Relaxed surfaces of Sc2TeS (R3m)

Miller indices refer to the conventional cell with roughly a = 3.8 Å, c = 20.2 Å. A slab's termination, or an adsorbate's site, needn't be the most stable one. Unless it was free, the lattice is the bulk crystal's, which may come from another functional.

A (01-15) slab (6 S, 12 Sc and 6 Te atoms), relaxed in r2SCAN with the first 8 atoms held:
24
Lattice="3.8092 0 0 1.9046 8.6838 0 0 0 28.0969" pbc="T T F"
S 1.905 0.701 12.613
Sc 3.809 2.417 12.596
Sc 1.905 7.58 12.557
Te 1.905 4.632 12.987
Sc 1.905 0.329 15.149
Sc 3.809 5.492 15.11
S 1.905 7.296 15.166
Te 3.809 2.543 15.54
S 1.905 4.806 7.331
Te 3.809 0.178 7.556
Sc 3.809 3.135 7.668
Sc 3.809 6.527 7.653
Sc 1.905 0.951 9.908
Sc 1.905 4.491 9.997
S 3.809 2.733 10.114
Te 3.809 6.724 10.436
Sc 1.905 3.388 17.686
S 3.809 5.213 17.695
Sc 1.905 6.921 17.793
Te 1.905 0.466 18.065
Sc 3.809 1.405 19.997
Sc 3.809 4.926 20.174
S 1.905 3.147 20.408
Te 1.905 7.051 20.784

A (01-12) slab (5 S, 10 Sc and 5 Te atoms), relaxed in r2SCAN with the first 7 atoms held:
20
Lattice="3.8092 0 0 0 7.0722 0 0 0 29.1113" pbc="T T F"
Sc 0 1.722 12.255
Te 0 6.201 13.721
Sc 1.905 3.994 14.156
S 0 2.4 14.791
Sc 1.905 0.697 15.391
Te 1.905 5.175 16.856
Sc 0 2.968 17.291
Te 0 1.075 7.224
Sc 1.905 6.126 8.081
S 0 4.414 8.474
Sc 1.905 2.658 9.029
Te 1.905 0.144 10.638
Sc 0 4.981 11.023
S 1.905 3.397 11.636
S 1.905 1.379 17.849
Sc 0 6.747 18.558
Te 0 4.101 20.156
Sc 1.905 1.867 20.268
S 0 0.495 21.189
Sc 1.905 5.944 21.266

A (01-18) slab (14 S, 28 Sc and 14 Te atoms), relaxed in r2SCAN with the first 22 atoms held:
56
Lattice="7.6184 0 0 0 11.0709 0 0 0 28.9199" pbc="T T F"
Sc 0 2.997 11.717
Sc 3.809 2.997 11.717
S 1.905 4.74 12.188
S 5.714 4.74 12.188
Sc 0 6.414 12.567
Sc 3.809 6.414 12.567
Te 1.905 8.479 13.459
Te 5.714 8.479 13.459
Sc 1.905 0.376 13.72
Sc 5.714 0.376 13.72
S 0 2.119 14.191
S 3.809 2.119 14.191
Sc 1.905 3.793 14.57
Sc 5.714 3.793 14.57
Te 0 5.857 15.461
Te 3.809 5.857 15.461
Sc 0 8.825 15.723
Sc 3.809 8.825 15.723
S 1.905 10.569 16.194
S 5.714 10.569 16.194
Sc 0 1.171 16.573
Sc 3.809 1.171 16.573
Te 0 5.752 7.216
Sc 0 8.401 8.027
Sc 3.808 8.458 7.987
S 1.901 10.083 8.051
S 5.717 10.081 8.052
Sc 3.81 0.555 8.784
Sc 7.617 0.586 8.76
Te 1.919 2.761 9.285
Te 5.699 2.759 9.285
Sc 1.68 5.655 9.74
Sc 5.938 5.654 9.741
S 3.809 7.118 10.065
S 0 7.482 10.325
Sc 2.019 9.037 10.548
Sc 5.6 9.037 10.55
Te 0 0.022 11.483
Te 3.81 0.044 11.522
Te 1.905 3.231 17.392
Te 5.713 3.267 17.383
Sc 1.904 6.166 17.704
Sc 5.714 6.206 17.754
S 0.01 8.02 18.192
S 3.798 8.018 18.192
Sc 5.712 9.773 18.549
Sc 1.905 9.707 18.794
Sc 3.85 3.623 19.486
Sc 7.577 3.623 19.485
Te 3.837 0.64 19.572
Te 7.59 0.639 19.569
S 1.905 5.079 20.252
S 5.713 5.232 20.379
Sc 0.138 6.81 20.372
Sc 3.671 6.811 20.372
Te 1.904 8.664 21.621

A (02-21) slab (7 S, 14 Sc and 7 Te atoms), relaxed in r2SCAN with the first 10 atoms held:
28
Lattice="3.8092 0 0 -1.9046 13.4879 0 0 0 26.6882" pbc="T T F"
Sc 0 6.34 11.674
Sc 0 10.298 11.998
Te 1.905 1.506 12.382
S 1.905 4.937 12.662
Sc 1.905 12.949 13.318
Sc 0 3.42 13.642
Te 0 8.116 14.026
S 0 11.547 14.306
Sc 1.905 6.071 14.962
Sc 1.905 10.029 15.286
Te 0 8.724 7.319
Sc 1.905 6.843 8.533
Te 0 1.721 8.871
Sc 1.905 10.392 8.862
S 0 5.257 9.302
Sc 0 13.308 10.015
Sc 1.905 3.655 10.251
Te 1.905 8.381 10.858
S 1.905 11.847 11.018
S 0 4.679 15.842
Te 0 1.2 15.864
Sc 0 12.575 16.54
Sc 1.905 3.242 16.698
Te 1.905 7.731 17.573
S 1.905 11.38 17.685
Sc 0 9.813 18.115
Sc 0 5.507 18.183
S 1.905 4.149 19.014
